Relaxed surfaces of Ag2ZnSnS4 (I-42m)

Miller indices refer to the conventional cell with roughly a = 5.6 Å, c = 12.2 Å. A slab's termination, or an adsorbate's site, needn't be the most stable one. Unless it was free, the lattice is the bulk crystal's, which may come from another functional.

A (001) slab with H added as an adsorbate (8 Ag, 1 H, 16 S, 4 Sn and 4 Zn atoms, net moment 1 μB), relaxed in r2SCAN+rVV10 with the first 18 atoms held:
33
Lattice="5.4461 5.4461 0 -5.4461 5.4461 0 0 0 26.5684" pbc="T T F"
Ag 0 2.723 7.106
Ag 0 8.169 7.106
S -3.854 4.341 7.565
S 1.592 4.341 7.565
S -1.592 6.551 7.565
S 3.854 6.551 7.565
Zn 0 0 8.952
Sn -2.723 2.723 9.011
Sn 2.723 2.723 9.011
Zn 0 5.446 8.952
S 1.243 1.393 10.398
S -1.243 4.053 10.398
S 1.243 6.839 10.398
S -1.243 9.499 10.398
Ag -2.723 5.446 11.862
Ag 2.723 5.446 11.862
Ag 0 2.723 12.206
Ag 0 8.169 12.206
S -3.901 4.037 13.539
S 4.014 6.734 13.637
S 1.522 4.089 13.753
S -1.514 6.881 13.774
Sn -5.055 5.685 14.945
Zn 2.709 8.118 15.023
Sn -0.012 5.452 15.06
Zn 3.054 3.072 15.306
S -1.359 3.947 16.445
S 1.141 7.041 16.485
S -0.71 9.63 16.539
Ag 2.966 5.661 16.89
Ag -2.818 5.779 16.867
S 1.808 2.52 17.306
H 2.819 2.847 18.138

A (001) slab with H added as an adsorbate (8 Ag, 1 H, 16 S, 4 Sn and 4 Zn atoms, net moment 1 μB), relaxed in r2SCAN+rVV10 with the first 18 atoms held:
33
Lattice="5.4461 5.4461 0 -5.4461 5.4461 0 0 0 26.5684" pbc="T T F"
Ag 0 2.723 7.106
Ag 0 8.169 7.106
S -3.854 4.341 7.565
S 1.592 4.341 7.565
S -1.592 6.551 7.565
S 3.854 6.551 7.565
Zn 0 0 8.952
Sn -2.723 2.723 9.011
Sn 2.723 2.723 9.011
Zn 0 5.446 8.952
S 1.243 1.393 10.398
S -1.243 4.053 10.398
S 1.243 6.839 10.398
S -1.243 9.499 10.398
Ag -2.723 5.446 11.862
Ag 2.723 5.446 11.862
Ag 0 2.723 12.206
Ag 0 8.169 12.206
S -3.953 4.095 13.65
S -1.485 6.786 13.647
S 1.47 4.118 13.68
S 3.992 6.765 13.701
Sn -0.037 5.441 15.042
Sn -5.396 5.421 15.061
Zn 2.681 8.145 15.114
Zn -2.685 8.186 15.104
S 1.247 1.558 16.477
S -1.31 3.955 16.474
S 1.111 7.024 16.508
S -1.1 9.27 16.509
Ag 2.725 5.419 16.943
Ag -2.395 5.785 17.63
H -2.65 6.868 18.829

A (001) slab with H added as an adsorbate (8 Ag, 1 H, 16 S, 4 Sn and 4 Zn atoms, net moment 1 μB), relaxed in r2SCAN+rVV10 with the first 18 atoms held:
33
Lattice="5.4461 5.4461 0 -5.4461 5.4461 0 0 0 26.5684" pbc="T T F"
Ag 0 2.723 7.106
Ag 0 8.169 7.106
S -3.854 4.341 7.565
S 1.592 4.341 7.565
S -1.592 6.551 7.565
S 3.854 6.551 7.565
Zn 0 0 8.952
Sn -2.723 2.723 9.011
Sn 2.723 2.723 9.011
Zn 0 5.446 8.952
S 1.243 1.393 10.398
S -1.243 4.053 10.398
S 1.243 6.839 10.398
S -1.243 9.499 10.398
Ag -2.723 5.446 11.862
Ag 2.723 5.446 11.862
Ag 0 2.723 12.206
Ag 0 8.169 12.206
S -3.964 4.116 13.665
S 1.477 4.118 13.671
S -1.483 6.777 13.665
S 3.968 6.776 13.672
Sn -5.44 5.441 15.054
Sn -0.007 5.451 15.053
Zn -2.706 8.177 15.11
Zn 2.704 8.162 15.111
S 1.166 1.599 16.473
S -1.169 3.848 16.474
S 1.125 7.059 16.504
S -1.126 9.279 16.504
Ag 2.722 5.446 16.968
Ag -2.71 5.461 17.276
H -2.637 5.513 18.96

A (001) slab (8 Ag, 16 S, 4 Sn and 4 Zn atoms), relaxed in r2SCAN+rVV10 with the first 18 atoms held:
32
Lattice="5.4461 5.4461 0 -5.4461 5.4461 0 0 0 26.5684" pbc="T T F"
Ag 0 2.723 7.106
Ag 0 8.169 7.106
S -3.854 4.341 7.565
S 1.592 4.341 7.565
S -1.592 6.551 7.565
S 3.854 6.551 7.565
Zn 0 0 8.952
Sn -2.723 2.723 9.011
Sn 2.723 2.723 9.011
Zn 0 5.446 8.952
S 1.243 1.393 10.398
S -1.243 4.053 10.398
S 1.243 6.839 10.398
S -1.243 9.499 10.398
Ag -2.723 5.446 11.862
Ag 2.723 5.446 11.862
Ag 0 2.723 12.206
Ag 0 8.169 12.206
S -3.966 4.118 13.67
S 1.481 4.117 13.669
S -1.479 6.775 13.669
S 3.966 6.776 13.67
Sn 0.001 0.003 15.059
Zn -2.723 2.726 15.116
Sn 0.002 5.446 15.058
Zn -2.718 8.171 15.115
S 1.135 1.621 16.502
S -1.13 3.829 16.504
S 1.134 7.065 16.503
S -1.128 9.276 16.503
Ag -2.721 5.447 16.96
Ag 2.725 5.446 16.96
